Relaxed point defects in TlInS2 (P212121)

Each is one defect in a periodic cell, named by the atoms that it adds and removes. Nearby atoms may have rearranged, and its site needn't be the most stable one. Unless it was free, the lattice is the bulk crystal's, which may come from another functional.

Cd in place of one In atom (CdIn11S24Tl12, charge +1), relaxed in HSE06:
48
Lattice="-7.0891 7.1447 0 -7.0891 0 -8.5451 -7.0891 -7.1447 8.5451" pbc="T T T"
S -9.378 0.068 -6.838
S -11.607 3.711 -6.049
In -10.419 -1.597 -5.358
In -10.62 5.816 -5.319
Tl -7.194 1.345 -5.203
Tl -14.012 1.414 -5.003
S -15.49 4.163 -4.994
S -5.15 -0.424 -3.765
S -11.861 -0.583 -3.653
Tl -17.527 2.177 -3.456
Tl -10.403 2.207 -3.416
In -6.977 -2.048 -3.257
S -8.424 -0.284 -2.317
S -15.376 -0.319 -2.181
S -12.95 3.293 -2.023
S -8.341 6.434 -1.976
S -12.908 -3.785 -1.923
S -5.659 3.046 -1.93
In -7.323 1.489 -1.038
In -14.433 1.602 -0.974
Tl -17.968 -1.418 -0.86
Tl -10.794 -1.36 -0.768
Tl -3.964 -1.522 -0.714
S -9.326 2.965 -0.651
S -9.387 -4.142 -0.622
S -12.983 -6.485 0.643
Tl -14.356 -2.119 0.566
S -12.916 0.658 0.709
Tl -7.056 4.764 0.699
S -5.843 0.678 0.761
Tl -7.272 -2.181 0.858
In -3.726 1.944 0.93
In -10.956 -5.101 1.013
In -10.833 2.006 1.041
S -16.542 0.221 1.766
S -9.301 0.256 1.861
S -4.83 -3.349 2.31
S -11.89 -3.193 2.369
In -10.274 -1.441 3.312
Tl -14.058 1.22 3.471
S -8.36 -2.955 3.661
Cd -13.217 -2.678 4.681
S -15.485 -1.49 4.675
S -11.836 -0.568 4.943
Tl -10.371 -5.111 5.119
In -6.797 -1.973 5.261
In -7.303 -5.606 7.364
S -9.316 -4.219 7.794

Cd in place of one In atom (CdIn11S24Tl12, charge -1), relaxed in HSE06:
48
Lattice="-7.0891 7.1447 0 -7.0891 0 -8.5451 -7.0891 -7.1447 8.5451" pbc="T T T"
S -9.379 0.245 -6.599
S -11.965 3.796 -6.249
In -10.413 -1.577 -5.318
In -10.432 5.521 -5.326
Tl -14 1.396 -5.085
Tl -6.903 1.453 -5.074
S -8.463 4.125 -4.93
S -15.476 4.195 -4.922
S -4.847 -0.625 -3.662
S -11.929 -0.623 -3.645
Tl -17.57 2.141 -3.466
Tl -10.433 2.166 -3.475
In -6.88 -1.987 -3.253
S -15.416 -0.204 -2.366
S -8.341 -0.218 -2.336
S -12.923 -3.786 -1.91
S -5.808 3.322 -1.859
S -12.929 3.366 -1.939
In -14.378 1.577 -1.039
In -7.261 1.56 -1.022
Tl -17.932 -1.395 -0.849
Tl -10.798 -1.422 -0.781
Tl -3.623 -1.377 -0.85
S -9.329 2.931 -0.653
S -9.332 -4.197 -0.65
S -12.89 -6.498 0.631
S -12.861 0.612 0.619
S -5.772 0.557 0.659
Tl -7.226 4.974 0.721
Tl -7.23 -2.205 0.824
Tl -14.36 -2.19 0.888
In -10.836 -5.155 1.039
In -10.832 1.984 1.031
In -3.782 2.006 1.028
S -16.476 0.203 1.937
S -9.361 0.201 1.917
S -4.789 -3.355 2.322
S -11.861 -3.328 2.307
In -10.405 -1.562 3.293
Tl -14.018 1.31 3.535
S -8.387 -2.968 3.664
S -11.893 -0.591 4.933
Tl -10.487 -4.973 5.144
Cd -13.995 -2.029 5.317
In -6.865 -2.003 5.316
S -15.47 -0.121 6.146
In -7.341 -5.554 7.508
S -9.341 -4.126 7.949

Cd in place of one In atom (CdIn11S24Tl12, atomic moments summing to 0.8 μB), relaxed in HSE06:
48
Lattice="-7.0891 7.1447 0 -7.0891 0 -8.5451 -7.0891 -7.1447 8.5451" pbc="T T T"
S -9.372 0.23 -6.597
S -11.948 3.789 -6.251
In -10.419 -1.59 -5.315
In -10.434 5.524 -5.322
Tl -13.996 1.388 -5.092
Tl -6.903 1.444 -5.087
S -8.462 4.124 -4.92
S -15.477 4.183 -4.92
S -4.849 -0.614 -3.661
S -11.927 -0.62 -3.641
Tl -17.563 2.147 -3.46
Tl -10.429 2.165 -3.469
In -6.882 -1.986 -3.253
S -15.426 -0.196 -2.364
S -8.345 -0.204 -2.357
S -12.915 -3.776 -1.917
S -5.798 3.333 -1.865
S -12.915 3.368 -1.944
In -14.38 1.586 -1.04
In -7.267 1.568 -1.032
Tl -17.931 -1.387 -0.846
Tl -10.794 -1.408 -0.774
Tl -3.63 -1.368 -0.847
S -9.337 -4.187 -0.654
S -9.336 2.944 -0.655
S -12.894 -6.514 0.634
S -12.881 0.61 0.635
S -5.772 0.564 0.646
Tl -7.224 4.953 0.739
Tl -7.241 -2.214 0.83
Tl -14.366 -2.209 0.895
In -10.832 -5.161 1.036
In -10.833 1.975 1.03
In -3.766 1.994 1.027
S -16.468 0.2 1.936
S -9.359 0.2 1.925
S -4.797 -3.365 2.323
S -11.863 -3.341 2.313
In -10.404 -1.571 3.29
Tl -14.009 1.301 3.529
S -8.395 -2.992 3.672
S -11.884 -0.583 4.933
Tl -10.491 -4.969 5.141
Cd -13.993 -2.009 5.322
In -6.873 -1.993 5.314
S -15.477 -0.105 6.148
In -7.33 -5.539 7.508
S -9.347 -4.122 7.928
